Relaxed surfaces of Y3BiO6 (R-3)

Miller indices refer to the conventional cell with roughly a = 9.8 Å, c = 11.6 Å. A slab's termination, or an adsorbate's site, needn't be the most stable one. Unless it was free, the lattice is the bulk crystal's, which may come from another functional.

A (21-34) slab (10 Bi, 60 O and 30 Y atoms), relaxed in r2SCAN:
100
Lattice="6.7762 0 0 0.2914 21.5639 0 0 0 25.1125" pbc="T T F"
O 6.179 11.514 7.537
Y 4.876 9.774 7.91
O 4.588 17.009 7.956
Bi 6.767 17.467 8.117
O 1.23 5.829 8.182
O 6.141 19.512 8.235
Bi 3.207 6.503 8.25
Y 0.561 13.124 8.266
O 2.916 8.932 8.375
O 4.12 21.35 8.414
O 6.512 2.233 8.478
O 2.721 13.431 8.518
Y 3.98 19.142 8.512
O 3.543 4.325 8.593
Y 2.982 15.707 8.691
Y 6.025 0.131 8.827
O 5.733 8.086 8.761
O 0.667 15.294 8.804
Y 1.37 3.658 8.897
O 2.141 17.838 9.014
Y 4.848 3.22 9.856
Y 0.228 6.867 9.915
O 4.566 10.618 9.938
O 6.156 13.097 10.116
O 6.646 4.542 10.207
O 2.707 6.833 10.341
Y 3.866 12.694 10.267
O 1.097 20.937 10.298
Bi 6.805 10.769 10.362
O 4.087 15.073 10.397
O 6.467 17.51 10.375
Bi 3.002 0.279 10.478
O 2.502 2.476 10.467
Y 2.937 9.196 10.559
O 5.232 1.057 10.709
O 3.777 19.395 10.652
Y 6.333 15.237 10.806
O 2.118 11.423 11.016
Y 1.545 18.787 10.989
O 0.762 8.783 11.116
O 4.285 4.081 11.942
O 5.843 6.672 11.965
Y 4.949 18.304 12.132
Y 6.764 0.425 12.207
Y 3.611 6.232 12.315
O 1.031 14.491 12.337
O 3.959 8.555 12.394
O 6.429 11.036 12.486
O 2.71 17.597 12.526
Bi 6.485 4.537 12.556
O 3.775 13.042 12.587
Bi 3.242 15.319 12.556
O 6.832 19.603 12.626
O 2.235 0.519 12.719
Y 2.583 2.842 12.797
O 5.454 16.147 12.776
Y 6.205 8.65 12.905
Y 1.535 12.334 12.98
O 0.351 2.402 13.147
O 1.908 4.993 13.17
O 5.431 0.291 13.996
Y 4.939 11.851 14.124
O 4.367 19.215 14.096
Y 6.928 15.402 14.306
O 0.962 8.017 14.404
O 2.708 11.244 14.461
O 3.692 6.598 14.646
Bi 3.191 8.796 14.634
Y 3.548 21.442 14.553
O 6.794 13.129 14.738
O 2.398 15.565 14.716
O 3.486 2.241 14.771
O 5.388 9.702 14.815
Y 2.619 17.944 14.846
Bi 6.456 19.869 14.751
O 6.324 4.532 14.906
O 0.329 17.542 14.997
Y 5.966 2.207 15.197
O 1.919 20.02 15.175
Y 1.345 5.854 15.257
O 4.344 12.801 16.098
Y 4.824 5.416 16.216
Y 0.169 8.944 16.286
O 5.818 15.345 16.309
O 0.46 0.989 16.352
Y 3.503 14.932 16.422
O 2.65 4.75 16.519
O 6.457 6.842 16.635
Y 2.505 11.496 16.6
O 3.764 17.208 16.594
O 3.277 0.143 16.737
O 2.365 9.288 16.698
Y 5.924 17.515 16.846
Bi 2.986 2.571 16.862
O 4.964 3.246 16.931
O 0.343 11.126 16.878
Bi 6.494 13.172 16.996
O 1.897 13.629 17.156
Y 1.609 20.865 17.203
O 0.306 19.124 17.576

A (11-20) slab (12 Bi, 72 O and 36 Y atoms), relaxed in r2SCAN with the first 44 atoms held:
120
Lattice="9.4794 0 0 0.4165 13.5459 0 0 0 29.8281" pbc="T T F"
Bi 4.74 0 12.493
Bi 0.104 3.386 12.493
Bi 4.948 6.773 12.493
Bi 0.312 10.159 12.493
O 4.399 2.214 13.138
O 4.607 8.987 13.138
Y 7.998 0.369 13.402
O 0.307 5.578 13.36
Y 8.206 7.142 13.402
O 0.515 12.351 13.36
O 2.873 6.614 13.545
O 3.082 13.387 13.545
O 7.671 2.683 13.695
O 7.879 9.456 13.695
Y 5.777 3.817 13.961
Y 5.985 10.59 13.961
O 6.364 6.03 14.19
O 6.572 12.803 14.19
O 1.13 2.876 14.563
O 1.338 9.649 14.563
Y 2.981 1.684 14.87
Y 3.19 8.457 14.87
Y 1.967 5.089 14.958
Y 2.175 11.862 14.958
O 3.818 3.897 15.265
O 4.026 10.67 15.265
O 8.064 0.743 15.639
O 8.272 7.516 15.639
Y 8.65 2.956 15.868
Y 8.858 9.729 15.868
O 6.756 4.09 16.133
O 6.964 10.863 16.133
O 2.075 0.159 16.284
O 2.283 6.932 16.284
Y 6.43 6.404 16.426
Y 6.638 13.177 16.426
O 4.641 1.195 16.468
O 4.849 7.968 16.468
O 0.549 4.559 16.69
O 0.757 11.332 16.69
Bi 0 0 17.335
Bi 4.844 3.386 17.335
Bi 0.208 6.773 17.335
Bi 5.052 10.159 17.335
Bi 9.278 0.177 7.451
Bi 9.486 6.95 7.451
O 9.401 2.013 8.352
O 9.609 8.786 8.352
O 1.584 5.977 8.49
O 1.793 12.75 8.49
Y 3.287 0.446 8.787
O 8.117 6.442 8.845
Y 3.495 7.219 8.787
O 8.326 13.215 8.845
O 2.931 2.64 8.888
O 3.139 9.413 8.888
O 5.093 5.971 9.005
O 5.301 12.744 9.005
Y 1.15 3.77 9.146
Y 1.358 10.543 9.146
O 5.962 2.843 9.897
O 6.17 9.616 9.897
Y 7.734 1.644 10.073
Y 6.681 5.03 10.064
Y 7.943 8.417 10.073
Y 6.889 11.803 10.064
O 8.672 3.768 10.4
O 8.88 10.541 10.4
O 3.103 0.805 10.881
Y 4.004 3.022 10.906
O 3.311 7.578 10.881
Y 4.212 9.795 10.906
O 2.046 4.298 11.106
O 2.254 11.071 11.106
O 6.852 0.114 11.473
O 7.061 6.887 11.473
O 9.378 1.211 11.722
Y 1.652 6.436 11.726
O 9.586 7.984 11.722
Y 1.86 13.209 11.726
O 5.285 4.588 11.908
O 5.493 11.361 11.908
O 9.1 2.245 17.929
O 9.308 9.018 17.929
O 4.963 5.524 17.955
O 5.171 12.297 17.955
Y 3.293 0.343 18.129
Y 3.502 7.116 18.129
O 7.564 6.577 18.319
O 7.773 13.35 18.319
O 2.87 2.58 18.755
O 3.078 9.353 18.755
Y 1.036 3.721 18.92
Y 1.245 10.494 18.92
O 1.911 5.864 19.166
O 2.119 12.637 19.166
O 5.879 3.082 19.498
O 6.088 9.855 19.498
Y 7.539 1.631 19.671
Y 7.747 8.404 19.671
O 4.23 0.434 20.148
Y 6.067 5.564 20.056
O 4.438 7.207 20.148
Y 6.276 12.337 20.056
O 9.195 2.753 20.583
O 9.403 9.526 20.583
Y 3.945 2.638 20.725
Y 4.154 9.411 20.725
O 7.078 0.18 21.073
O 7.286 6.953 21.073
O 1.967 3.965 21.25
Y 2.877 6.014 21.175
O 2.175 10.738 21.25
Y 3.085 12.787 21.175
O 4.55 4.663 21.37
O 4.758 11.436 21.37
O 2.242 1.292 21.962
O 2.45 8.065 21.962
Bi 0.767 2.689 22.333
Bi 0.976 9.462 22.333

A (0001) slab (12 Bi, 72 O and 36 Y atoms), relaxed in r2SCAN:
120
Lattice="9.6854 0 0 0 16.7756 0 0 0 26.7816" pbc="T T F"
Bi 9.675 0.026 7.422
O 8.01 0.172 8.643
O 0.926 1.341 8.7
O 8.379 4.007 8.726
O 2.041 5.324 8.669
O 8.958 7.473 8.731
O 0.663 15.313 8.687
O 6.615 13.801 8.939
O 4.082 15.63 8.914
O 3.763 12.479 8.957
Y 5.659 0.412 9.115
O 5.92 9.821 9.149
Y 2.422 3.27 9.194
O 5.511 6.675 9.17
O 3.015 8.68 9.243
Y 1.621 13.073 9.188
Y 7.171 11.564 9.291
Y 6.375 4.726 9.424
Y 0.861 8.904 9.441
O 3.694 1.44 9.525
Bi 9.672 5.657 9.648
O 9.113 12.878 9.552
Y 8.717 2.216 9.939
O 6.489 2.392 9.851
Y 3.44 6.624 9.905
Y 7.08 8.095 9.92
O 8.587 9.939 10.05
Y 3.998 10.466 10.027
O 1.652 11.018 10.047
Y 8.249 14.873 9.974
Y 2.329 16.483 9.969
Bi 4.838 13.936 10.092
O 4.194 4.282 10.165
O 0.923 3.265 10.678
O 6.376 16.077 10.748
O 7.56 5.839 10.808
O 1.22 7.328 10.831
O 2.205 14.307 10.774
O 5.934 11.932 10.968
Bi 4.816 2.602 11.508
Bi 9.612 11.339 11.526
O 2.003 0.009 12.156
O 8.699 1.776 12.187
O 3.66 6.777 12.187
O 6.924 8.199 12.248
O 8.597 15.009 12.19
O 3.99 10.332 12.31
Y 0.908 3.297 12.847
O 5.881 4.06 12.81
O 0.606 9.649 12.829
Y 7.313 5.959 12.943
Y 2.392 14.317 12.949
Y 6.363 15.936 12.922
O 3.152 2.97 13.025
Y 1.507 7.483 12.951
Y 5.763 11.729 13.12
O 1.063 12.536 13.202
O 8.013 11.463 13.291
Bi 0 0 13.391
O 5.501 1.208 13.379
Bi 4.843 8.388 13.391
O 4.185 15.568 13.403
O 1.672 5.313 13.491
O 8.622 4.24 13.58
Y 3.922 5.047 13.662
Y 7.293 2.459 13.832
Y 8.178 9.293 13.831
Y 2.372 10.816 13.839
O 6.533 13.806 13.756
Y 3.322 0.84 13.859
Y 8.778 13.479 13.935
O 9.08 7.126 13.952
O 3.804 12.716 13.972
O 5.695 6.444 14.471
O 2.762 8.577 14.534
O 1.088 1.767 14.591
O 6.025 9.998 14.594
O 0.986 15 14.594
O 7.683 16.767 14.625
Bi 0.074 5.436 15.256
Bi 4.869 14.173 15.273
O 3.752 4.844 15.813
O 3.31 0.698 16.033
O 7.481 2.469 16.007
O 8.465 9.447 15.951
O 2.125 10.937 15.974
O 8.763 13.511 16.103
O 5.491 12.494 16.617
Bi 4.847 2.84 16.69
O 8.034 5.758 16.735
O 1.099 6.837 16.732
Y 7.356 0.293 16.813
Y 1.436 1.903 16.807
Y 5.688 6.31 16.755
Y 0.968 14.56 16.843
Y 2.606 8.681 16.861
Y 6.246 10.152 16.877
O 3.196 14.384 16.93
Bi 0.013 11.119 17.133
O 0.572 3.898 17.229
Y 8.824 7.872 17.34
O 5.991 15.336 17.256
Y 3.311 12.05 17.358
Y 2.514 5.212 17.491
O 6.671 8.095 17.538
Y 8.065 3.702 17.593
O 3.766 6.955 17.633
O 4.175 10.101 17.612
Y 7.263 13.505 17.588
Y 4.026 16.364 17.667
O 3.07 2.975 17.843
O 5.923 4.297 17.824
O 5.604 1.146 17.867
O 9.022 1.463 18.095
O 0.727 9.302 18.05
O 7.644 11.451 18.113
O 1.307 12.769 18.055
O 8.76 15.435 18.082
O 1.675 16.603 18.138
Bi 0.01 16.75 19.36

A (21-31) slab (8 Bi, 48 O and 24 Y atoms), relaxed in r2SCAN with the first 31 atoms held:
80
Lattice="6.7762 0 0 -0.437 15.0148 0 0 0 27.3736" pbc="T T F"
Y 3.556 5.448 11.597
Y 1.338 8.324 11.617
Bi 3.242 1.36 11.755
Y 4.71 9.412 11.894
Y 2.492 12.288 11.913
Y 5.87 14.669 12.135
O 0.262 12.705 12.297
O 3.567 14.199 12.284
O 2.473 10.011 12.516
O 1.045 1.209 12.62
O 1.911 6.44 12.805
O 6.262 8.142 12.955
Bi 6.485 5.845 13.283
O -0.069 3.547 13.612
O 4.282 5.25 13.762
O 5.148 10.481 13.946
O 3.721 1.678 14.051
O 2.189 12.506 14.283
O 5.494 14 14.269
Y -0.114 12.035 14.432
Y 1.483 2.278 14.673
Y 3.265 14.416 14.653
Bi 2.951 10.329 14.811
Y 4.856 3.365 14.95
Y 2.638 6.242 14.969
Y 6.016 8.623 15.191
O 3.713 8.152 15.34
O 0.408 6.658 15.353
O 2.618 3.965 15.572
O 0.754 10.177 15.676
O 2.057 0.393 15.861
O 4.424 2.413 7.907
O 3.412 13.715 8.02
O 5.34 7.496 8.145
O 5.555 10.87 8.206
O 2.203 9.653 8.304
Y 0.033 9.076 8.53
Bi 3.221 7.425 8.639
Y 3.438 11.445 8.578
Y 1.438 14.278 8.695
Y 4.891 0.609 8.815
Y 2.809 3.356 8.94
O 0.649 3.806 9.132
Y 6.174 5.586 9.169
O 3.8 5.317 9.266
O 2.715 1.008 9.501
O 6.22 14.362 9.605
O 0.888 7.209 9.679
O 1.746 12.447 9.777
Bi 6.268 11.936 10.155
O -0.186 9.718 10.634
O 4.136 11.299 10.71
O 3.577 7.769 10.762
O 5.435 1.492 10.911
O 2.521 3.535 11.215
O 5.752 4.954 11.189
Y 0.191 3.044 11.337
O 6.377 2.024 15.893
Bi 6.192 14.736 16.405
O 6.332 12.477 16.593
O 4.012 14.204 16.761
O 5.231 4.436 16.895
O 3.337 10.564 17.039
O 2.431 6.394 17.217
Y 0.106 5.91 17.524
O 5.539 8.141 17.521
Y 3.307 8.36 17.587
Y 1.039 11.276 17.823
Bi 3.084 4.172 17.865
Y 4.425 12.189 17.92
Y 2.752 0.139 17.966
Y 6.179 2.486 18.02
O 3.934 2.04 18.134
O 0.956 3.937 18.101
O 0.608 0.698 18.384
O 2.365 12.941 18.5
O 1.518 9.18 18.669
O 5.945 11.032 18.904
O 0.051 6.608 19.492
Bi 6.444 8.638 19.502

A (11-23) slab (8 Bi, 48 O and 24 Y atoms), relaxed in r2SCAN with the first 30 atoms held:
80
Lattice="6.7762 0 0 0.1457 15.281 0 0 0 27.1032" pbc="T T F"
O 5.931 14.403 11.453
O 3.859 1.109 11.626
O 6.408 3.494 11.585
Y 1.483 4.835 11.749
O 4.428 11.857 11.706
Y 3.702 14.024 11.875
Y 6.161 1.265 12.095
Bi 6.63 12.344 12.294
Y 0.178 8.142 12.494
Y 2.783 10.663 12.714
Y 4.856 4.572 12.84
O 2.057 12.83 12.883
O 6.707 5.912 13.004
O 2.48 8.297 12.963
O 0.554 10.285 13.135
O 2.618 3.958 13.448
O 0.9 0.8 13.655
Bi 3.097 1.667 13.796
O 5.294 2.534 13.936
O 3.721 14.657 14.144
O 5.785 8.33 14.456
O 3.859 10.318 14.629
O 6.408 12.702 14.587
O 4.282 5.784 14.708
Y 1.483 14.043 14.752
Y 3.556 7.951 14.878
Y 6.161 10.473 15.098
Bi 6.485 6.271 15.297
Y 0.032 2.069 15.496
Y 2.638 4.59 15.716
O 1.152 13.086 7.884
Bi 3.274 13.739 7.897
O 3.665 11.751 8.419
O 6.623 9.563 8.56
O 4.085 7.062 8.786
Y 1.432 11.066 8.8
O 4.874 15.068 8.766
O 4.619 2.801 9.103
Bi 6.788 3.111 9.061
O 6.133 5.201 9.069
Y 3.94 4.879 9.229
Y 6.238 7.472 9.191
Y 6.847 14.345 9.4
Y 3.087 1.373 9.702
Y 4.963 10.663 9.797
O 2.087 3.663 9.874
O 2.553 14.363 9.904
O 6.725 12.017 10.044
O 0.605 1.165 10.122
O 2.685 10.051 10.452
O 1.051 6.966 10.719
Bi 3.173 7.819 10.738
O 5.443 8.648 10.955
O 3.673 5.492 11.301
O 2.29 2.235 15.91
Y 4.909 13.754 15.874
O 1.874 6.716 15.974
O 0.314 4.192 16.14
O 6.788 15.161 16.291
O 2.689 13.218 16.353
O 0.862 9.936 16.697
Bi 3.117 10.84 16.766
O 5.266 11.686 16.924
O 3.703 8.662 17.024
O 5.655 2.19 17.497
O 3.691 4.073 17.575
Y 3.357 1.76 17.68
O 4.354 14.94 17.738
Y 5.753 4.326 17.874
Y 1.299 7.927 17.998
O 6.182 6.465 18.051
Y 0.14 11.181 18.412
Y 2.526 13.714 18.448
Bi 6.364 0.172 18.504
O 1.772 0.645 18.652
O 0.348 13.424 18.664
Y 4.687 7.94 18.781
O 2.339 11.561 18.804
O 6.43 9.203 19.13
O 2.737 7.449 19.39

A (12-32) slab (8 Bi, 48 O and 24 Y atoms), relaxed in r2SCAN:
80
Lattice="9.4794 0 0 -0.2083 11.8187 0 0 0 26.014" pbc="T T F"
O 0.847 4.474 7.581
Y 0.856 6.461 7.962
Y 7.81 0.364 8.427
O 8.883 10.341 8.5
O 6.093 1.624 8.643
O 2.572 0.97 8.692
Bi 4.231 11.723 8.698
Y 1.605 2.947 8.877
Bi 4.591 5.914 8.894
O 8.529 6.826 8.964
O 5.339 7.915 9.117
Y 7.332 8.757 9.186
O 6.206 4.623 9.301
O 2.943 10.078 9.34
O 9.371 1.349 9.452
O 2.185 6.699 9.519
O 6.367 10.759 9.45
O 3.423 3.858 9.663
Y 1.101 11.197 9.729
Y 8.107 4.927 10.191
Y 5.326 2.818 10.322
O 0.661 4.037 10.598
Y 3.163 8.363 10.65
O 4.693 0.507 10.834
O 4.427 6.243 11.041
O 1.102 9.555 11.332
O 7.354 8.824 11.359
O 7.271 3.173 11.509
Y 2.529 4.991 11.465
Y 6.101 10.758 11.621
Bi 9.213 1.958 11.715
Bi 0.012 7.747 11.711
O 1.563 0.432 11.803
O 7.718 5.916 12.054
O 4.645 9.112 12.072
O 3.995 3.097 12.298
O 2.026 7.035 12.403
Y 5.981 7.255 12.397
O 7.966 11.812 12.404
Y 3.477 0.866 12.769
Y 0.43 10.691 13.245
Y 7.405 4.302 13.617
O 1.881 4.522 13.611
O 5.211 11.564 13.61
O -0.088 8.46 13.716
O 8.741 2.445 13.942
O 5.668 5.641 13.96
O 2.344 11.125 14.211
Bi 3.895 3.811 14.303
Bi 4.173 9.599 14.299
Y 7.285 0.799 14.393
Y 1.377 6.566 14.549
O 6.115 8.384 14.505
O 2.804 2.002 14.682
O 6.032 2.733 14.655
O 8.959 5.314 14.973
O 8.693 11.05 15.18
Y 0.744 3.194 15.364
O 3.246 7.521 15.416
Y 8.06 8.739 15.692
Y 5.279 6.63 15.823
Y 2.805 0.36 16.285
O 0.483 7.699 16.351
O 1.722 4.858 16.495
O 7.019 0.798 16.564
O 4.015 10.208 16.562
O 0.963 1.479 16.674
O 7.18 6.934 16.713
Y 6.054 2.8 16.828
O 8.047 3.642 16.897
O 4.857 4.731 17.05
Bi 8.795 5.643 17.12
Y 2.301 8.61 17.137
O 1.335 10.587 17.322
Bi 8.946 11.653 17.316
O 7.293 9.933 17.371
O 4.503 1.216 17.514
Y 5.576 11.193 17.587
Y 3.05 5.096 18.052
O 3.059 7.083 18.433

A (10-10) slab (8 Bi, 48 O and 24 Y atoms), relaxed in r2SCAN:
80
Lattice="9.6854 0 0 0 11.4816 0 0 0 26.5757" pbc="T T F"
O 0.768 1.22 8.017
O 8.708 9.174 8.18
O 8.996 4.769 8.346
Y 1.108 9.234 8.445
Y 8.89 2.562 8.637
Y 8.325 6.931 8.7
O 0.836 7.167 8.67
O 6.699 2.525 8.929
Bi 5.01 3.921 8.88
Bi 4.915 9.352 9.172
O 2.852 10.562 9.281
Y 2.307 1.265 9.437
O 3.208 5.138 9.513
Y 1.055 5.226 9.748
O 6.678 8.236 9.821
O 4.178 2.372 10.113
Y 8.102 10.104 10.096
O 0.783 2.997 10.212
O 8.308 0.811 10.3
O 0.564 9.505 10.482
O 5.792 10.738 10.547
O 5.779 4.84 10.58
O 8.722 6.201 10.713
Y 6.261 1.542 10.835
O 3.974 8.393 10.781
Y 3.982 6.099 11.291
O 2.285 0.774 11.629
Y 2.435 10.082 11.59
O 1.749 6.167 11.795
Bi 9.598 1.803 11.94
Y 7.349 5.195 12.145
Bi 0.037 7.705 12.071
O 7.749 2.988 12.17
O 8.011 9.4 12.204
Y 5.838 8.93 12.329
O 5.804 6.791 12.591
Y 3.32 2.436 12.742
O 5.41 1.596 12.96
O 3.641 4.611 13.052
O 3.831 9.652 13.244
O 1.011 9.484 13.332
O 1.202 3.044 13.523
O 9.118 6.058 13.615
Y 1.522 5.219 13.833
O 8.724 0.864 13.985
Y 8.69 10.206 14.247
Y 7.179 2.459 14.431
O 6.78 4.666 14.406
O 6.517 9.736 14.371
Bi 4.806 11.431 14.505
Bi 4.931 5.851 14.636
O 3.093 1.487 14.78
O 2.558 6.88 14.946
Y 2.408 9.054 14.985
Y 0.861 1.555 15.285
Y 8.267 6.113 15.74
O 0.868 10.743 15.794
O 5.806 1.453 15.863
O 8.749 2.814 15.995
O 8.736 8.398 16.029
O 4.279 9.631 16.094
O 6.22 6.843 16.276
O 4.059 4.658 16.363
O 0.665 5.282 16.463
Y 6.426 9.032 16.48
Y 3.788 2.428 16.827
O 7.85 10.9 16.755
O 1.635 2.516 17.062
Y 2.535 6.389 17.139
O 1.991 8.574 17.295
Bi 9.613 9.784 17.403
O 7.829 5.129 17.646
Bi 9.518 3.734 17.695
O 4.007 0.488 17.905
Y 6.203 0.723 17.875
Y 5.638 5.092 17.939
Y 3.735 9.902 18.131
O 5.532 2.885 18.229
O 5.82 9.962 18.395
O 4.075 6.435 18.559

A (3-1-21) slab (8 Bi, 48 O and 24 Y atoms), relaxed in r2SCAN with the first 31 atoms held:
80
Lattice="6.7762 0 0 0.437 15.0148 0 0 0 27.2731" pbc="T T F"
O 4.719 9.349 11.627
O 5.876 14.062 11.619
Y 1.629 2.178 12.147
O 4.15 6.087 12.149
Y 0.615 12.535 12.183
O 3.866 3.033 12.273
Bi 6.922 9.17 12.369
O 2.764 0.293 12.465
Y 5.001 1.147 12.591
Y 6.453 5.805 12.555
O 2.917 12.253 12.589
O 1.191 4.278 13.119
O 2.349 8.991 13.111
Y 3.993 10.514 13.462
O 6.222 11.078 13.511
O 0.077 1.82 13.762
Bi 3.388 4.686 13.897
O 6.699 7.551 14.032
O 0.991 13.308 14.282
Y 3.22 13.872 14.332
O 4.428 0.38 14.682
O 5.585 5.094 14.675
Y 0.323 3.567 15.239
Y 1.775 8.224 15.203
O 4.296 12.133 15.205
O 4.012 9.079 15.329
Bi 6.63 0.201 15.425
O 2.91 6.339 15.521
O 2.626 3.285 15.645
Y 5.147 7.194 15.647
Y 6.598 11.851 15.611
O 0.646 4.9 7.847
Bi 3.682 7.515 7.945
O 6.901 10.634 8.054
O 0.988 1.014 8.257
Y 3.004 1.724 8.513
O 4.468 3.37 8.582
Bi 6.715 3.223 8.907
O 5.506 7.809 8.85
O 3.04 9.103 9.144
Y 1.807 11.151 9.128
O 4.26 0.156 9.183
Y 0.433 6.427 9.252
Y 5.388 10.174 9.43
O 4.01 11.82 9.418
O 2.895 6.328 9.467
Y 6.879 14.928 9.611
O 2.164 2.987 10.105
O 1.43 13.205 10.083
Y 3.854 4.423 10.383
O 6.123 4.937 10.457
Bi 3.732 13.605 10.663
O 0.452 10.716 10.782
O 6.574 1.54 11.038
O 0.945 7.182 11.299
Y 3.143 7.842 11.306
O 2.039 0.158 16.138
O 1.06 10.125 16.128
Y 3.714 1.651 16.419
O 5.946 2.113 16.456
O 0.292 7.497 17.023
Bi 3.584 11.036 17.162
O 7.152 13.401 17.233
Y 2.887 4.93 17.415
O 0.631 4.216 17.583
O 4.569 6.468 17.712
O 5.658 11.073 17.711
Y 0.376 9.483 18.142
O 3.837 0.411 18.247
O 4.145 3.327 18.155
Y 2.193 14.462 18.174
Y 6.092 2.589 18.486
O 3.546 12.802 18.546
Y 5.577 13.844 18.627
Bi 6.725 6.224 18.736
O 2.522 9.473 18.696
O 6.753 0.483 19.096
O 2.128 6.326 19.081
Y 3.713 7.81 19.185
O 5.879 8.24 19.502
